Relaxed point defects in Ge8Te7Se (R3m)

Each is one defect in a periodic cell, named by the atoms that it adds and removes. Nearby atoms may have rearranged, and its site needn't be the most stable one. Unless it was free, the lattice is the bulk crystal's, which may come from another functional.

One Te vacancy (Ge32Se4Te27, atomic moments summing to 1.3 μB), relaxed in r2SCAN+rVV10:
63
Lattice="-8.2838 -4.7827 7.2076 0 9.5653 7.2076 -8.2838 4.7827 -7.2076" pbc="T T T"
Te -10.303 3.51 -5.065
Te -6.197 3.493 -5.099
Te -8.247 7.127 -5.046
Ge -4.146 2.383 -3.592
Ge -12.368 2.553 -3.498
Ge -8.226 2.703 -3.401
Ge -6.158 6.108 -3.402
Ge -8.737 4.846 -1.993
Te -14.459 1.082 -1.467
Te -6.213 1.166 -1.534
Te -12.389 4.607 -1.462
Te -6.2 8.227 -1.484
Te -2.039 1.14 -1.432
Te -4.156 4.664 -1.432
Te -10.297 8.282 -1.443
Te -8.252 11.882 -1.414
Ge -8.247 6.842 -0.267
Ge -10.144 3.636 -0.236
Ge -12.336 -0.004 0.006
Ge -4.213 0.086 -0.036
Ge -4.132 7.103 -0.006
Ge -16.536 0.186 0.117
Ge -14.464 3.69 0.145
Ge -12.377 7.309 0.148
Ge -6.189 10.897 0.204
Ge -10.298 10.969 0.232
Te -10.315 5.701 2.025
Se -8.252 9.139 2.004
Te -14.441 5.846 2.132
Te -6.129 5.798 2.114
Te -12.349 9.408 2.117
Te -10.342 -1.286 2.158
Te -6.147 -1.254 2.159
Te -8.226 2.297 2.185
Te -2.01 5.914 2.171
Te -4.11 9.45 2.156
Se -12.447 2.258 2.373
Se -4.055 2.342 2.402
Ge -10.097 8.337 3.458
Ge -6.354 8.37 3.538
Ge -12.34 4.601 3.559
Ge -8.237 4.707 3.553
Ge -4.111 4.772 3.625
Ge -6.11 1.386 3.698
Ge -16.503 4.976 3.733
Ge -10.528 1.206 3.758
Ge -2.045 1.589 3.762
Te -10.291 10.557 5.619
Te -8.226 -0.062 5.82
Te -10.321 3.499 5.775
Te -6.134 3.508 5.792
Te -12.421 7.081 5.825
Te -8.23 7.074 5.786
Te -4.079 7.122 5.838
Ge -8.192 9.58 7.154
Ge -10.363 -1.041 7.304
Ge -8.237 2.399 7.253
Ge -10.347 6.021 7.299
Ge -6.145 6.112 7.357
Se -8.238 4.735 9.549
Ge -8.245 7.135 10.822
Ge -10.22 3.774 10.904
Ge -6.259 3.757 10.893

One Te vacancy (Ge32Se4Te27, charge +2), relaxed in HSE06:
63
Lattice="-8.2838 -4.7827 7.2076 0 9.5653 7.2076 -8.2838 4.7827 -7.2076" pbc="T T T"
Te -10.351 3.512 -5.1
Te -6.217 3.492 -5.134
Te -8.33 7.16 -5.053
Te -4.181 4.689 -1.603
Te -6.28 8.292 -1.585
Te -14.489 1.113 -1.515
Te -10.344 1.088 -1.547
Te -6.225 1.082 -1.542
Te -2.054 1.156 -1.458
Te -12.427 4.675 -1.494
Te -8.303 4.688 -1.461
Te -10.362 8.284 -1.474
Te -8.28 11.915 -1.41
Ge -16.487 0.07 0.037
Ge -8.286 0.081 -0.013
Ge -8.331 7.113 -0.02
Ge -10.353 3.684 0.082
Ge -6.246 3.684 0.058
Ge -12.367 7.272 0.075
Ge -10.357 10.943 0.19
Te -10.352 5.857 2.049
Te -10.354 -1.3 2.058
Te -6.192 -1.268 2.097
Te -8.286 2.292 2.092
Te -6.217 5.831 2.083
Te -14.484 5.867 2.104
Te -4.088 9.403 2.123
Te -12.43 9.46 2.128
Se -12.452 2.342 2.242
Se -4.174 2.33 2.323
Se -8.273 9.493 2.291
Ge -12.396 4.688 3.512
Ge -8.286 11.855 3.535
Ge -12.422 -2.288 3.581
Ge -4.113 -2.286 3.631
Ge -6.158 1.306 3.615
Ge -14.402 1.367 3.61
Ge -10.478 1.386 3.606
Ge -4.366 4.505 3.632
Ge -8.296 4.846 3.575
Ge -2.17 1.408 3.719
Ge -16.329 4.747 3.729
Ge -10.238 8.549 3.665
Ge -6.309 8.531 3.668
Te -10.366 3.489 5.641
Te -8.261 -0.069 5.68
Te -6.15 3.525 5.662
Te -8.276 7.073 5.724
Te -12.433 7.105 5.776
Te -4.129 7.136 5.828
Ge -10.357 -1.132 7.114
Ge -8.267 2.363 7.06
Ge -12.442 2.503 7.119
Ge -4.206 9.543 7.202
Ge -12.401 9.564 7.164
Ge -6.201 -1.077 7.279
Ge -10.365 6.134 7.32
Ge -6.187 6.143 7.334
Ge -14.472 6.154 7.356
Se -8.295 4.768 9.555
Ge -8.271 7.143 10.745
Ge -6.284 3.789 10.897
Ge -10.203 3.922 10.954

One Te vacancy (Ge32Se4Te27, charge +1, atomic moments summing to 0.5 μB), relaxed in HSE06:
63
Lattice="-8.2838 -4.7827 7.2076 0 9.5653 7.2076 -8.2838 4.7827 -7.2076" pbc="T T T"
Te -10.331 3.543 -5.103
Te -6.194 3.521 -5.112
Te -8.304 7.216 -5.007
Te -14.473 1.102 -1.54
Te -10.337 1.105 -1.536
Te -6.215 1.084 -1.541
Te -2.048 1.102 -1.539
Te -12.4 4.722 -1.456
Te -4.153 4.666 -1.535
Te -6.141 8.276 -1.461
Te -10.272 8.356 -1.533
Te -8.286 4.712 -1.42
Te -8.233 11.864 -1.439
Ge -8.278 0.029 -0.042
Ge -12.338 7.248 -0.031
Ge -8.265 7.158 -0.011
Ge -4.135 7.162 0.008
Ge -14.477 3.739 0.106
Ge -10.33 3.721 0.135
Ge -6.234 3.701 0.109
Ge -10.325 10.917 0.149
Te -10.341 -1.284 2.072
Te -6.186 -1.266 2.101
Te -8.296 2.285 2.122
Te -6.227 5.82 2.1
Te -14.553 5.886 2.07
Te -10.388 5.872 2.074
Te -4.077 9.436 2.176
Te -12.413 9.493 2.157
Se -12.451 2.357 2.303
Se -8.264 9.53 2.317
Se -4.181 2.313 2.358
Ge -8.259 11.904 3.547
Ge -12.401 -2.34 3.558
Ge -4.102 -2.345 3.574
Ge -6.167 1.268 3.636
Ge -12.46 4.684 3.557
Ge -8.332 4.792 3.574
Ge -14.381 1.423 3.714
Ge -10.481 1.402 3.663
Ge -2.158 1.39 3.717
Ge -4.357 4.479 3.663
Ge -10.224 8.575 3.688
Ge -6.304 8.56 3.691
Te -8.259 -0.078 5.716
Te -10.371 3.482 5.679
Te -6.182 3.528 5.679
Te -8.266 7.071 5.736
Te -12.408 7.101 5.799
Te -4.118 7.118 5.807
Ge -16.513 9.548 7.147
Ge -10.314 -1.129 7.206
Ge -8.342 2.285 7.182
Ge -4.162 9.521 7.169
Ge -12.401 9.559 7.156
Ge -6.174 6.087 7.305
Ge -14.447 6.124 7.374
Ge -10.35 6.124 7.351
Se -8.257 4.788 9.536
Ge -8.742 0.272 10.113
Ge -8.274 7.133 10.741
Ge -10.175 3.829 10.893
Ge -6.289 3.797 10.891

One Te vacancy (Ge32Se4Te27), relaxed in HSE06:
63
Lattice="-8.2838 -4.7827 7.2076 0 9.5653 7.2076 -8.2838 4.7827 -7.2076" pbc="T T T"
Te -6.184 3.422 -5.152
Te -10.337 3.46 -5.131
Te -8.312 7.126 -5.132
Te -4.197 4.604 -1.637
Te -8.238 11.82 -1.585
Te -14.492 1.093 -1.501
Te -10.34 1.067 -1.531
Te -6.222 1.063 -1.524
Te -12.446 4.702 -1.482
Te -6.215 8.222 -1.533
Te -10.301 8.27 -1.547
Te -2.053 1.137 -1.444
Te -8.307 4.662 -1.445
Ge -12.395 0.007 -0.01
Ge -4.15 0.021 0.019
Ge -8.274 0.051 -0.004
Ge -6.221 3.631 0.025
Ge -8.254 7.098 -0.009
Ge -10.364 3.675 0.102
Ge -16.54 0.243 0.19
Te -4.07 9.327 2.012
Te -10.345 -1.269 2.11
Te -8.302 2.286 2.113
Te -10.382 5.823 2.089
Te -6.23 5.816 2.089
Te -14.675 5.931 2.083
Te -12.386 9.487 2.115
Te -6.197 -1.236 2.165
Se -12.453 2.319 2.266
Se -4.164 2.298 2.311
Se -8.266 9.46 2.275
Ge -8.244 11.837 3.522
Ge -12.397 -2.33 3.598
Ge -14.416 1.335 3.588
Ge -6.134 1.276 3.6
Ge -10.479 1.393 3.647
Ge -2.152 1.36 3.632
Ge -8.3 4.823 3.587
Ge -10.217 8.512 3.647
Ge -6.263 8.458 3.57
Ge -4.111 -2.242 3.674
Ge -4.29 4.517 3.703
Ge -12.296 4.593 3.712
Ge -8.268 -2.132 3.794
Te -10.44 3.54 5.608
Te -6.099 3.601 5.62
Te -8.334 -0.027 5.662
Te -8.251 7.077 5.706
Te -12.401 7.092 5.781
Te -4.085 7.192 5.773
Ge -10.383 -1.215 7.121
Ge -12.429 2.45 7.179
Ge -4.077 2.549 7.223
Ge -6.116 6.046 7.203
Ge -2.036 6.104 7.249
Ge -6.307 -0.984 7.279
Ge -14.417 5.988 7.273
Ge -10.336 6.127 7.314
Ge -8.491 2.6 8.123
Se -8.154 4.735 9.438
Ge -8.81 0.764 10.507
Ge -9.994 3.459 10.581
Ge -6.209 3.831 10.902

Sb in place of one Te atom (Ge32SbSe4Te27, charge -1), loosely relaxed in r2SCAN+rVV10:
64
Lattice="-8.2836 -4.7825 7.2079 0 9.565 7.2079 -8.2836 4.7825 -7.2079" pbc="T T T"
Te -10.355 3.492 -5.115
Te -6.212 3.489 -5.117
Te -8.282 7.064 -5.088
Ge -8.278 2.505 -3.549
Sb -8.285 4.685 -1.56
Te -14.503 1.093 -1.517
Te -10.354 1.073 -1.529
Te -6.215 1.077 -1.527
Te -2.065 1.09 -1.517
Te -12.425 4.667 -1.49
Te -4.142 4.668 -1.49
Te -10.362 8.277 -1.523
Te -6.205 8.275 -1.525
Te -8.285 11.845 -1.486
Ge -8.276 7.113 -0.102
Ge -12.41 0.034 -0.014
Ge -4.147 0.034 -0.013
Ge -8.28 0.107 0.013
Ge -10.262 3.718 0.028
Ge -6.298 3.723 0.024
Ge -10.351 10.881 0.112
Ge -6.212 10.872 0.114
Te -10.36 -1.301 2.086
Te -6.208 -1.305 2.086
Te -8.282 2.281 2.116
Te -10.35 5.85 2.053
Te -14.498 5.868 2.08
Te -6.218 5.852 2.054
Te -2.071 5.865 2.08
Te -12.42 9.448 2.128
Te -4.148 9.449 2.128
Se -12.443 2.303 2.294
Se -4.12 2.302 2.297
Se -8.285 9.469 2.286
Ge -12.408 4.726 3.538
Ge -4.149 4.724 3.537
Ge -12.431 -2.29 3.616
Ge -4.124 -2.29 3.616
Ge -10.476 1.378 3.64
Ge -6.076 1.377 3.644
Ge -8.278 4.86 3.573
Ge -10.198 8.53 3.633
Ge -6.361 8.534 3.629
Ge -14.43 1.362 3.694
Ge -2.119 1.363 3.698
Te -10.361 3.489 5.683
Te -6.206 3.485 5.683
Te -8.285 7.062 5.722
Te -8.287 -0.081 5.759
Te -12.443 7.091 5.774
Te -4.132 7.092 5.775
Ge -8.28 -4.676 7.23
Ge -8.278 2.416 7.175
Ge -12.432 2.492 7.215
Ge -4.126 2.49 7.216
Ge -10.349 -1.065 7.306
Ge -6.213 -1.059 7.302
Ge -10.374 6.104 7.3
Ge -6.19 6.099 7.307
Se -8.285 4.716 9.499
Ge -8.278 0.095 10.81
Ge -8.279 7.155 10.772
Ge -10.248 3.768 10.858
Ge -6.311 3.772 10.856

One Ge vacancy (Ge31Se4Te28), relaxed in r2SCAN+rVV10:
63
Lattice="-8.2836 -4.7825 7.2079 0 9.565 7.2079 -8.2836 4.7825 -7.2079" pbc="T T T"
Ge -8.269 4.789 -7.184
Te -6.194 3.594 -5.073
Te -8.323 7.181 -5.059
Te -10.348 3.585 -5.048
Ge -12.428 2.393 -3.594
Te -10.344 1.19 -1.46
Te -2.069 1.204 -1.461
Te -4.154 4.782 -1.473
Te -6.206 8.366 -1.467
Te -14.47 1.194 -1.416
Te -6.207 1.196 -1.443
Te -12.41 4.761 -1.416
Te -8.29 4.765 -1.424
Te -10.35 8.367 -1.443
Te -8.279 11.954 -1.443
Ge -12.398 -0.022 0.05
Ge -8.276 -0.005 0.023
Ge -10.322 3.574 0.05
Ge -8.283 7.135 0.016
Ge -12.423 7.158 0.024
Ge -14.473 3.574 0.111
Ge -6.262 3.573 0.115
Te -6.216 -1.193 2.142
Te -14.522 6.009 2.149
Te -10.351 5.958 2.135
Te -6.192 5.991 2.146
Te -2.079 5.983 2.129
Te -4.143 9.541 2.146
Te -10.324 -1.197 2.151
Te -8.267 2.366 2.151
Se -12.563 2.471 2.158
Te -12.42 9.56 2.16
Se -4.122 2.4 2.252
Se -8.284 9.565 2.269
Ge -14.342 1.33 3.513
Ge -6.147 1.294 3.526
Ge -12.464 4.582 3.513
Ge -2.176 1.249 3.588
Ge -8.261 4.717 3.557
Ge -4.143 4.666 3.558
Ge -0.012 4.79 3.596
Ge -10.251 8.405 3.573
Ge -6.319 8.431 3.588
Ge -8.263 11.849 3.573
Te -10.36 3.598 5.735
Te -6.219 3.581 5.747
Te -8.269 -0.008 5.751
Te -12.413 7.188 5.784
Te -8.281 7.169 5.765
Te -4.132 7.168 5.752
Ge -10.342 -1.138 7.167
Ge -12.388 2.37 7.16
Ge -8.327 2.351 7.167
Ge -14.463 5.997 7.224
Ge -6.2 5.989 7.21
Ge -2.083 5.985 7.23
Ge -4.145 9.548 7.21
Ge -10.367 6.027 7.323
Se -8.282 4.761 9.46
Ge -8.336 7.068 10.734
Ge -10.255 3.646 10.766
Ge -6.311 3.651 10.796
Ge -12.358 7.187 10.764
